Relaxed structures: P3121 BeF2(10-10) on Pca21 HfO2(110)

3 cells of BeF2(10-10) on 2 of HfO2(110), with [0001] along [001]; the film is strained by +4.6% and −1.1% in the plane and −0.6% along its normal. The learned potential PET-MAD placed the film on the substrate, for up to three pairs of terminations. DFT then relaxed up to 6 Å on each side of the interface, with the rest of the substrate held and the rest of the film rigid, and the same atoms of each slab alone.

The interface (45 Be, 90 F, 40 Hf and 80 O atoms), relaxed in r2SCAN+rVV10:
255
Lattice="5.0371 0 0 0 14.4806 0 0 0 50.4" pbc="T T F"
O 1.214 3.314 6.739
O 1.214 10.554 6.739
O 3.401 0.472 6.771
O 3.401 7.713 6.771
O 3.82 3.242 6.915
O 3.82 10.482 6.915
Hf 4.978 1.577 7.216
Hf 0.032 4.904 7.182
Hf 4.978 8.818 7.216
Hf 0.032 12.144 7.182
O 0.848 6.813 7.262
O 0.848 14.053 7.262
O 3.265 5.319 8.074
O 3.265 12.559 8.074
Hf 2.527 3.36 8.492
Hf 2.541 7.155 8.515
Hf 2.527 10.6 8.492
Hf 2.541 14.396 8.515
O 1.272 1.675 8.841
O 1.272 8.915 8.841
O 3.815 1.631 8.95
O 0.751 4.509 8.942
O 3.815 8.872 8.95
O 0.751 11.749 8.942
O 1.259 6.786 10.316
O 1.259 14.026 10.316
O 3.223 3.944 10.363
O 3.223 11.184 10.363
O 3.778 6.698 10.457
O 3.778 13.939 10.457
Hf 0.021 1.244 10.629
Hf 0.021 8.484 10.629
Hf 5.015 5.037 10.775
Hf 5.015 12.277 10.775
O 0.703 3.073 11.225
O 0.703 10.313 11.225
O 3.213 1.577 11.669
O 3.213 8.817 11.669
Hf 2.522 6.875 12.175
Hf 2.522 14.115 12.175
Hf 2.522 3.377 12.303
Hf 2.522 10.617 12.303
O 1.261 5.201 12.448
O 1.261 12.441 12.448
O 0.694 0.687 12.523
O 0.694 7.927 12.523
O 3.779 5.086 12.558
O 3.779 12.326 12.558
O 3.213 0.195 13.999
O 1.261 3.036 13.964
O 3.213 7.435 13.999
O 1.261 10.276 13.964
O 3.779 2.921 14.074
O 3.779 10.162 14.074
Hf 0.003 4.745 14.22
Hf 0.003 11.985 14.22
Hf 0.003 1.247 14.347
Hf 0.003 8.488 14.347
O 0.694 6.545 14.854
O 0.694 13.785 14.854
O 3.213 5.05 15.286
O 3.213 12.291 15.286
Hf 2.522 3.107 15.792
Hf 2.522 10.348 15.792
Hf 2.522 6.85 15.92
Hf 2.522 14.091 15.92
O 1.261 1.434 16.065
O 0.694 4.16 16.14
O 1.261 8.674 16.065
O 0.694 11.401 16.14
O 3.779 1.319 16.176
O 3.779 8.559 16.176
O 3.213 3.668 17.616
O 1.261 6.509 17.581
O 3.213 10.908 17.616
O 1.261 13.749 17.581
O 3.779 6.394 17.691
O 3.779 13.635 17.691
Hf 0.003 0.978 17.837
Hf 0.003 8.218 17.837
Hf 0.003 4.721 17.965
Hf 0.003 11.961 17.965
O 0.699 2.772 18.465
O 0.687 10.022 18.461
O 3.23 1.277 18.916
O 3.204 8.529 18.898
Hf 2.509 6.589 19.391
Hf 2.522 13.798 19.396
Hf 2.526 3.079 19.519
Hf 2.503 10.339 19.536
O 1.263 4.915 19.66
O 1.249 12.163 19.689
O 0.729 0.41 19.789
O 3.787 4.758 19.803
O 0.709 7.64 19.768
O 3.777 12.039 19.821
O 1.294 2.817 21.197
O 3.279 7.027 21.202
O 1.208 10.029 21.206
O 3.257 14.357 21.24
O 3.793 2.619 21.323
O 3.727 9.862 21.27
Hf 0.015 4.484 21.458
Hf 0.04 0.988 21.613
Hf 5.015 8.202 21.63
Hf 4.973 11.67 21.572
O 0.759 6.207 22.122
O 0.657 13.473 22.172
O 3.144 11.977 22.588
O 3.331 4.784 22.66
Hf 2.564 2.805 22.993
Hf 2.446 9.96 22.973
Hf 2.487 13.851 23.023
O 1.413 1.151 23.113
Hf 2.563 6.681 23.092
O 1.3 8.316 23.167
O 3.755 8.276 23.305
O 0.782 3.8 23.418
O 3.89 1.04 23.485
O 0.591 11.014 23.518
Be 4.918 4.09 24.564
F 3.324 10.348 24.74
F 3.562 3.463 24.781
Be 4.316 0.422 24.908
Be 4.885 10.718 24.9
F 3.279 13.692 24.926
F 3.1 6.313 25.158
F 0.646 14.17 25.301
F 0.621 9.558 25.609
F 0.491 4.808 25.736
F 4.027 1.378 26.095
F 4.473 11.632 26.192
F 1.822 2.746 26.528
F 1.947 12.327 26.571
Be 2.834 6.583 26.715
F 1.661 7.577 26.676
Be 1.197 13.675 26.725
Be 1.311 4.178 26.923
Be 1.335 9.089 26.878
Be 3.139 11.401 27.008
Be 2.841 1.659 27.061
F 2.607 9.931 27.139
F 2.132 0.319 27.267
F 2.427 5.17 27.28
F 3.856 7.197 27.747
F 0.071 13.608 27.788
F 0.253 4.02 28.009
F 0.397 9.129 28.104
F 3.441 2.227 28.356
F 3.47 11.799 28.461
Be 4.717 7.981 28.84
Be 4.625 12.682 28.936
Be 4.623 3.02 28.959
F 0.674 2.026 29.411
F 0.679 6.918 29.412
F 0.734 11.769 29.417
F 4.051 3.874 30.087
F 4.051 8.7 30.087
F 4.051 13.527 30.087
F 1.801 0.088 30.554
F 1.801 4.915 30.554
F 1.801 9.742 30.554
Be 1.224 1.514 30.752
Be 1.224 6.341 30.752
Be 1.224 11.167 30.752
Be 2.875 3.928 31.096
Be 2.875 8.755 31.096
Be 2.875 13.582 31.096
F 2.303 2.498 31.289
F 2.303 7.325 31.289
F 2.303 12.152 31.289
F 0.048 1.464 31.764
F 0.048 6.29 31.764
F 0.048 11.117 31.764
F 3.404 4.483 32.436
F 3.404 9.31 32.436
F 3.404 14.137 32.436
Be 4.565 0.567 32.908
Be 4.565 5.394 32.908
Be 4.565 10.22 32.908
F 0.679 4.47 33.383
F 0.679 9.297 33.383
F 0.679 14.123 33.383
F 4.051 1.46 34.058
F 4.051 6.287 34.058
F 4.051 11.114 34.058
F 1.801 2.501 34.525
F 1.801 7.328 34.525
F 1.801 12.155 34.525
Be 1.224 3.927 34.722
Be 1.224 8.754 34.722
Be 1.224 13.581 34.722
Be 2.875 1.514 35.067
Be 2.875 6.341 35.067
Be 2.875 11.168 35.067
F 2.303 0.085 35.26
F 2.303 4.911 35.26
F 2.303 9.738 35.26
F 0.048 3.877 35.735
F 0.048 8.704 35.735
F 0.048 13.531 35.735
F 3.404 2.069 36.407
F 3.404 6.896 36.407
F 3.404 11.723 36.407
Be 4.565 2.98 36.879
Be 4.565 7.807 36.879
Be 4.565 12.634 36.879
F 0.679 2.056 37.353
F 0.679 6.883 37.353
F 0.679 11.71 37.353
F 4.051 3.874 38.028
F 4.051 8.7 38.028
F 4.051 13.527 38.028
F 1.801 0.088 38.496
F 1.801 4.915 38.496
F 1.801 9.742 38.496
Be 1.205 1.512 38.696
Be 1.205 6.339 38.696
Be 1.205 11.166 38.696
Be 2.877 3.926 39.04
Be 2.877 8.753 39.04
Be 2.877 13.58 39.04
F 2.267 2.511 39.254
F 2.267 7.338 39.254
F 2.267 12.165 39.254
F 0.01 1.462 39.687
F 0.01 6.289 39.687
F 0.01 11.116 39.687
F 3.46 4.427 40.38
F 3.46 9.254 40.38
F 3.46 14.081 40.38
Be 4.563 0.567 40.856
Be 4.563 5.394 40.856
Be 4.563 10.22 40.856
F 0.758 4.684 41.413
F 0.758 9.511 41.413
F 0.758 14.338 41.413
F 3.92 1.499 41.943
F 3.92 6.325 41.943
F 3.92 11.152 41.943
Be 2.733 1.771 42.796
F 2.167 3.121 42.782
Be 2.733 6.598 42.796
F 2.167 7.948 42.782
Be 2.733 11.425 42.796
F 2.167 12.775 42.782
Be 1.074 4.266 42.92
Be 1.074 9.092 42.92
Be 1.074 13.919 42.92
F 1.957 0.69 43.443
F 1.957 5.517 43.443
F 1.957 10.344 43.443
F 4.916 3.918 43.646
F 4.916 8.745 43.646
F 4.916 13.572 43.646

The strained slab of P3121 BeF2(10-10) alone (45 Be and 90 F atoms), relaxed in r2SCAN+rVV10:
135
Lattice="5.0371 0 0 0 14.4806 0 0 0 33.6" pbc="T T F"
F 3.217 9.486 7.193
F 3.199 14.207 7.268
F 3.181 4.416 7.354
Be 4.244 0.276 8.02
Be 4.226 5.042 8.045
Be 4.26 9.974 7.989
F 0.555 4.462 8.275
F 0.532 9.283 8.263
F 0.544 14.114 8.271
F 4.008 6.272 8.919
F 4.04 1.466 8.953
F 4.063 11.142 8.952
F 1.815 2.581 9.431
F 1.805 7.412 9.403
F 1.823 12.238 9.405
Be 1.196 3.975 9.593
Be 1.19 8.811 9.577
Be 1.194 13.63 9.584
Be 2.836 6.411 9.943
Be 2.859 11.242 9.941
Be 2.85 1.578 9.957
F 2.236 0.165 10.122
F 2.222 5.002 10.142
F 2.25 9.823 10.088
F 0.024 3.876 10.631
F 0.051 8.724 10.644
F 0.037 13.529 10.635
F 3.41 2.07 11.312
F 3.415 6.922 11.282
F 3.405 11.733 11.302
Be 4.573 2.976 11.787
Be 4.58 7.813 11.782
Be 4.573 12.631 11.786
F 0.696 2.067 12.264
F 0.692 6.891 12.263
F 0.69 11.714 12.264
F 4.065 3.873 12.939
F 4.065 8.7 12.939
F 4.065 13.527 12.939
F 1.815 0.087 13.406
F 1.815 4.914 13.406
F 1.815 9.741 13.406
Be 1.237 1.513 13.603
Be 1.237 6.34 13.603
Be 1.237 11.167 13.603
Be 2.888 3.927 13.948
Be 2.888 8.754 13.948
Be 2.888 13.581 13.948
F 2.316 2.497 14.141
F 2.316 7.324 14.141
F 2.316 12.151 14.141
F 0.061 1.463 14.616
F 0.061 6.29 14.616
F 0.061 11.117 14.616
F 3.418 4.482 15.288
F 3.418 9.309 15.288
F 3.418 14.136 15.288
Be 4.579 0.566 15.76
Be 4.579 5.393 15.76
Be 4.579 10.22 15.76
F 0.693 4.469 16.235
F 0.693 9.296 16.235
F 0.693 14.123 16.235
F 4.065 1.459 16.91
F 4.065 6.286 16.91
F 4.065 11.113 16.91
F 1.815 2.501 17.377
F 1.815 7.327 17.377
F 1.815 12.154 17.377
Be 1.237 3.926 17.574
Be 1.237 8.753 17.574
Be 1.237 13.58 17.574
Be 2.888 1.514 17.919
Be 2.888 6.341 17.919
Be 2.888 11.167 17.919
F 2.316 0.084 18.112
F 2.316 4.911 18.112
F 2.316 9.737 18.112
F 0.061 3.876 18.587
F 0.061 8.703 18.587
F 0.061 13.53 18.587
F 3.418 2.069 19.259
F 3.418 6.895 19.259
F 3.418 11.722 19.259
Be 4.579 2.979 19.731
Be 4.579 7.806 19.731
Be 4.579 12.633 19.731
F 0.693 2.055 20.205
F 0.693 6.882 20.205
F 0.693 11.709 20.205
F 4.065 3.873 20.88
F 4.065 8.7 20.88
F 4.065 13.527 20.88
F 1.815 0.087 21.348
F 1.815 4.914 21.348
F 1.815 9.741 21.348
Be 1.219 1.512 21.548
Be 1.219 6.338 21.548
Be 1.219 11.165 21.548
Be 2.89 3.925 21.892
Be 2.89 8.752 21.892
Be 2.89 13.579 21.892
F 2.28 2.51 22.106
F 2.28 7.337 22.106
F 2.28 12.164 22.106
F 0.023 1.461 22.539
F 0.023 6.288 22.539
F 0.023 11.115 22.539
F 3.474 4.426 23.232
F 3.474 9.253 23.232
F 3.474 14.08 23.232
Be 4.577 0.566 23.708
Be 4.577 5.393 23.708
Be 4.577 10.22 23.708
F 0.772 4.683 24.265
F 0.772 9.51 24.265
F 0.772 14.337 24.265
F 3.933 1.498 24.795
F 3.933 6.325 24.795
F 3.933 11.152 24.795
Be 2.746 1.77 25.648
F 2.18 3.12 25.634
Be 2.746 6.597 25.648
F 2.18 7.947 25.634
Be 2.746 11.424 25.648
F 2.18 12.774 25.634
Be 1.088 4.265 25.772
Be 1.088 9.092 25.772
Be 1.088 13.918 25.772
F 1.97 0.689 26.295
F 1.97 5.516 26.295
F 1.97 10.343 26.295
F 4.93 3.917 26.497
F 4.93 8.744 26.497
F 4.93 13.571 26.497

The interface (45 Be, 90 F, 40 Hf and 80 O atoms), relaxed in r2SCAN+rVV10:
255
Lattice="5.0371 0 0 0 14.4806 0 0 0 50.4" pbc="T T F"
O 3.401 0.472 6.704
O 1.214 3.314 6.672
O 3.401 7.713 6.704
O 1.214 10.554 6.672
O 3.82 3.242 6.848
O 3.82 10.482 6.848
Hf 4.978 1.577 7.149
Hf 0.032 4.904 7.115
Hf 4.978 8.818 7.149
Hf 0.032 12.144 7.115
O 0.848 6.813 7.195
O 0.848 14.053 7.195
O 3.265 5.319 8.007
O 3.265 12.559 8.007
Hf 2.527 3.36 8.425
Hf 2.541 7.155 8.448
Hf 2.527 10.6 8.425
Hf 2.541 14.396 8.448
O 1.272 1.675 8.774
O 1.272 8.915 8.774
O 3.815 1.631 8.883
O 0.751 4.509 8.875
O 3.815 8.872 8.883
O 0.751 11.749 8.875
O 1.259 6.786 10.249
O 1.259 14.026 10.249
O 3.223 3.944 10.296
O 3.223 11.184 10.296
O 3.778 6.698 10.39
O 3.778 13.939 10.39
Hf 0.021 1.244 10.562
Hf 0.021 8.484 10.562
Hf 5.015 5.037 10.709
Hf 5.015 12.277 10.709
O 0.703 3.073 11.158
O 0.703 10.313 11.158
O 3.213 1.577 11.602
O 3.213 8.817 11.602
Hf 2.522 6.875 12.108
Hf 2.522 14.115 12.108
Hf 2.522 3.377 12.236
Hf 2.522 10.617 12.236
O 1.261 5.201 12.381
O 1.261 12.441 12.381
O 0.694 0.687 12.456
O 3.779 5.086 12.492
O 0.694 7.927 12.456
O 3.779 12.326 12.492
O 3.213 0.195 13.932
O 1.261 3.036 13.897
O 3.213 7.435 13.932
O 1.261 10.276 13.897
O 3.779 2.921 14.007
O 3.779 10.162 14.007
Hf 0.003 4.745 14.153
Hf 0.003 11.985 14.153
Hf 0.003 1.247 14.28
Hf 0.003 8.488 14.28
O 0.694 6.545 14.787
O 0.694 13.785 14.787
O 3.213 5.05 15.219
O 3.213 12.291 15.219
Hf 2.522 3.107 15.725
Hf 2.522 10.348 15.725
Hf 2.522 6.85 15.853
Hf 2.522 14.091 15.853
O 1.261 1.434 15.999
O 1.261 8.674 15.999
O 3.779 1.319 16.109
O 0.694 4.16 16.073
O 3.779 8.559 16.109
O 0.694 11.401 16.073
O 3.213 3.668 17.549
O 1.261 6.509 17.514
O 3.213 10.908 17.549
O 1.261 13.749 17.514
O 3.779 6.394 17.624
O 3.779 13.635 17.624
Hf 0.003 0.978 17.77
Hf 0.003 8.218 17.77
Hf 0.003 4.721 17.898
Hf 0.003 11.961 17.898
O 0.695 2.769 18.409
O 0.686 10.028 18.384
O 3.207 1.294 18.837
O 3.213 8.513 18.823
Hf 2.51 6.553 19.32
Hf 2.502 13.826 19.314
Hf 2.541 10.34 19.416
Hf 2.504 3.095 19.488
O 1.266 4.882 19.606
O 1.26 12.162 19.611
O 0.694 0.431 19.747
O 0.735 7.651 19.66
O 3.794 12.057 19.738
O 3.79 4.762 19.766
O 3.316 7.017 21.124
O 3.813 9.906 21.088
O 1.3 10.04 21.089
O 3.253 14.306 21.126
O 3.716 2.655 21.272
O 1.203 2.766 21.298
Hf 5.035 11.676 21.441
Hf 4.984 4.481 21.549
Hf 0.011 8.223 21.498
Hf 4.96 0.983 21.619
O 0.779 6.246 21.944
O 0.697 13.479 22.072
O 3.287 11.968 22.565
O 3.291 4.75 22.729
Hf 2.531 9.999 22.782
Hf 2.428 2.823 23.013
Hf 2.521 6.716 22.965
O 1.333 8.362 22.993
Hf 2.491 13.856 22.956
O 3.78 8.414 23.131
O 3.619 1.034 23.255
O 1.145 1.049 23.437
O 0.758 10.86 23.404
O 0.804 4.077 23.554
F 0.003 6.368 24.733
F 2.577 13.088 24.843
F 2.716 7.258 24.939
Be 0.407 10.349 24.897
Be 0.61 0.732 24.988
F 2.698 3.016 25.004
Be 0.58 4.865 24.968
F 4.288 11.288 25.306
F 4.901 13.8 25.328
F 4.783 1.851 25.498
Be 4.186 7.467 25.534
F 4.861 8.88 25.46
Be 3.827 12.705 25.71
F 1.731 10.515 25.817
F 1.852 0.726 25.99
Be 3.859 2.939 26.016
F 4.597 4.262 25.982
F 1.819 5.209 25.96
F 3.725 6.896 26.931
F 3.181 12.372 27.082
Be 2.348 6.103 27.161
Be 2.155 11.166 27.212
F 3.198 2.503 27.316
Be 2.123 1.377 27.375
F 1.23 7.093 27.637
F 0.851 11.804 27.732
F 0.817 2.024 27.833
F 2.73 10.135 28.229
F 2.661 0.352 28.384
F 2.659 5.166 28.358
F 4.886 8.944 28.815
F 4.888 4.102 28.874
F 4.906 13.82 28.883
Be 0.504 7.526 28.962
Be 0.366 2.685 29.148
Be 0.391 12.373 29.097
Be 3.821 0.315 29.419
Be 3.83 5.112 29.374
Be 3.824 9.951 29.362
F 4.488 6.508 29.494
F 4.35 1.731 29.747
F 4.39 11.372 29.657
F 1.604 2.77 30.055
F 1.604 7.597 30.055
F 1.604 12.424 30.055
F 3.285 4.578 30.727
F 3.285 9.405 30.727
F 3.285 14.232 30.727
Be 2.124 3.667 31.199
Be 2.124 8.494 31.199
Be 2.124 13.321 31.199
F 0.972 4.591 31.674
F 0.972 9.418 31.674
F 0.972 14.245 31.674
F 2.637 2.774 32.349
F 2.637 7.601 32.349
F 2.637 12.427 32.349
F 4.887 1.732 32.816
F 4.887 6.559 32.816
F 4.887 11.386 32.816
Be 0.428 0.307 33.013
Be 0.428 5.134 33.013
Be 0.428 9.96 33.013
Be 3.814 2.719 33.358
Be 3.814 7.546 33.358
Be 3.814 12.373 33.358
F 4.386 4.149 33.551
F 4.386 8.976 33.551
F 4.386 13.803 33.551
F 1.604 0.357 34.026
F 1.604 5.184 34.026
F 1.604 10.011 34.026
F 3.285 2.164 34.698
F 3.285 6.991 34.698
F 3.285 11.818 34.698
Be 2.124 1.254 35.17
Be 2.124 6.081 35.17
Be 2.124 10.908 35.17
F 0.972 2.178 35.645
F 0.972 7.004 35.645
F 0.972 11.831 35.645
F 2.637 0.36 36.319
F 2.637 5.187 36.319
F 2.637 10.014 36.319
F 4.887 4.146 36.787
F 4.887 8.973 36.787
F 4.887 13.8 36.787
Be 0.428 2.72 36.984
Be 0.428 7.547 36.984
Be 0.428 12.374 36.984
Be 3.814 0.306 37.329
Be 3.814 5.133 37.329
Be 3.814 9.96 37.329
F 4.386 1.736 37.522
F 4.386 6.563 37.522
F 4.386 11.39 37.522
F 1.604 2.77 37.996
F 1.604 7.597 37.996
F 1.604 12.424 37.996
F 3.269 4.591 38.674
F 3.269 9.418 38.674
F 3.269 14.245 38.674
Be 2.115 3.67 39.142
Be 2.115 8.497 39.142
Be 2.115 13.324 39.142
F 0.952 4.569 39.64
F 0.952 9.396 39.64
F 0.952 14.223 39.64
F 2.621 2.769 40.293
F 2.621 7.596 40.293
F 2.621 12.423 40.293
F 4.807 1.647 40.821
F 4.807 6.474 40.821
F 4.807 11.301 40.821
Be 0.389 0.238 40.986
Be 0.389 5.065 40.986
Be 0.389 9.892 40.986
Be 3.773 2.675 41.34
Be 3.773 7.502 41.34
Be 3.773 12.329 41.34
F 4.403 4.061 41.534
F 4.403 8.888 41.534
F 4.403 13.715 41.534
F 1.579 0.361 41.991
F 1.579 5.188 41.991
F 1.579 10.015 41.991
F 3.112 2.213 42.663
F 3.112 7.04 42.663
F 3.112 11.867 42.663
Be 1.784 1.555 42.914
Be 1.784 6.382 42.914
Be 1.784 11.209 42.914
F 0.746 2.065 43.711
F 0.746 6.892 43.711
F 0.746 11.719 43.711

The strained slab of P3121 BeF2(10-10) alone (45 Be and 90 F atoms), relaxed in r2SCAN+rVV10:
135
Lattice="5.0371 0 0 0 14.4806 0 0 0 33.6" pbc="T T F"
F 2.464 2.615 7.187
F 2.464 7.441 7.187
F 2.465 12.268 7.187
F 4.614 1.089 7.288
F 4.614 5.915 7.289
F 4.614 10.742 7.289
Be 3.697 2.293 7.857
Be 3.697 7.12 7.858
Be 3.698 11.947 7.857
F 4.736 3.485 8.022
Be 0.306 4.818 7.958
F 4.736 8.312 8.022
Be 0.307 9.645 7.958
F 4.736 13.14 8.021
Be 0.307 14.473 7.957
F 1.468 0.265 8.847
F 1.467 5.091 8.848
F 1.468 9.918 8.848
F 3.44 1.79 9.358
F 3.44 6.616 9.358
F 3.44 11.443 9.357
Be 2.157 1.176 9.924
Be 2.157 6.002 9.924
Be 2.158 10.829 9.924
F 1.127 2.223 10.391
F 1.127 7.049 10.391
F 1.127 11.876 10.392
F 2.572 0.288 11.127
F 2.573 5.114 11.126
F 2.572 9.941 11.127
F 4.826 4.042 11.511
F 4.826 8.869 11.511
F 4.826 13.696 11.511
Be 0.472 2.666 11.718
Be 0.472 7.493 11.718
Be 0.472 12.32 11.718
Be 3.799 0.231 12.08
Be 3.799 5.058 12.08
Be 3.799 9.885 12.08
F 4.458 1.626 12.201
F 4.458 6.453 12.201
F 4.458 11.28 12.201
F 1.597 2.774 12.784
F 1.597 7.601 12.784
F 1.597 12.427 12.784
F 3.277 4.581 13.456
F 3.277 9.408 13.456
F 3.277 14.235 13.456
Be 2.116 3.671 13.928
Be 2.116 8.498 13.928
Be 2.116 13.324 13.928
F 0.965 4.594 14.403
F 0.965 9.421 14.403
F 0.965 14.248 14.403
F 2.63 2.777 15.078
F 2.63 7.604 15.078
F 2.63 12.431 15.078
F 4.88 1.736 15.545
F 4.88 6.563 15.545
F 4.88 11.39 15.545
Be 0.42 0.31 15.742
Be 0.42 5.137 15.742
Be 0.42 9.964 15.742
Be 3.806 2.723 16.087
Be 3.806 7.55 16.087
Be 3.806 12.377 16.087
F 4.378 4.153 16.28
F 4.378 8.98 16.28
F 4.378 13.806 16.28
F 1.597 0.36 16.755
F 1.597 5.187 16.755
F 1.597 10.014 16.755
F 3.277 2.168 17.427
F 3.277 6.995 17.427
F 3.277 11.822 17.427
Be 2.116 1.257 17.899
Be 2.116 6.084 17.899
Be 2.116 10.911 17.899
F 0.965 2.181 18.374
F 0.965 7.008 18.374
F 0.965 11.835 18.374
F 2.63 0.364 19.049
F 2.63 5.19 19.049
F 2.63 10.017 19.049
F 4.88 4.149 19.516
F 4.88 8.976 19.516
F 4.88 13.803 19.516
Be 0.42 2.723 19.713
Be 0.42 7.55 19.713
Be 0.42 12.377 19.713
Be 3.806 0.309 20.058
Be 3.806 5.136 20.058
Be 3.806 9.963 20.058
F 4.378 1.739 20.251
F 4.378 6.566 20.251
F 4.378 11.393 20.251
F 1.597 2.774 20.726
F 1.597 7.601 20.726
F 1.597 12.427 20.726
F 3.262 4.595 21.403
F 3.262 9.422 21.403
F 3.262 14.249 21.403
Be 2.107 3.674 21.871
Be 2.107 8.501 21.871
Be 2.107 13.327 21.871
F 0.944 4.572 22.369
F 0.944 9.399 22.369
F 0.944 14.226 22.369
F 2.614 2.772 23.023
F 2.614 7.599 23.023
F 2.614 12.426 23.023
F 4.8 1.65 23.55
F 4.8 6.477 23.55
F 4.8 11.304 23.55
Be 0.381 0.241 23.715
Be 0.381 5.068 23.715
Be 0.381 9.895 23.715
Be 3.765 2.679 24.069
Be 3.765 7.505 24.069
Be 3.765 12.332 24.069
F 4.396 4.064 24.263
F 4.396 8.891 24.263
F 4.396 13.718 24.263
F 1.571 0.364 24.72
F 1.571 5.191 24.72
F 1.571 10.018 24.72
F 3.105 2.217 25.392
F 3.105 7.044 25.392
F 3.105 11.871 25.392
Be 1.777 1.559 25.643
Be 1.777 6.385 25.643
Be 1.777 11.212 25.643
F 0.739 2.068 26.44
F 0.739 6.895 26.44
F 0.739 11.722 26.44
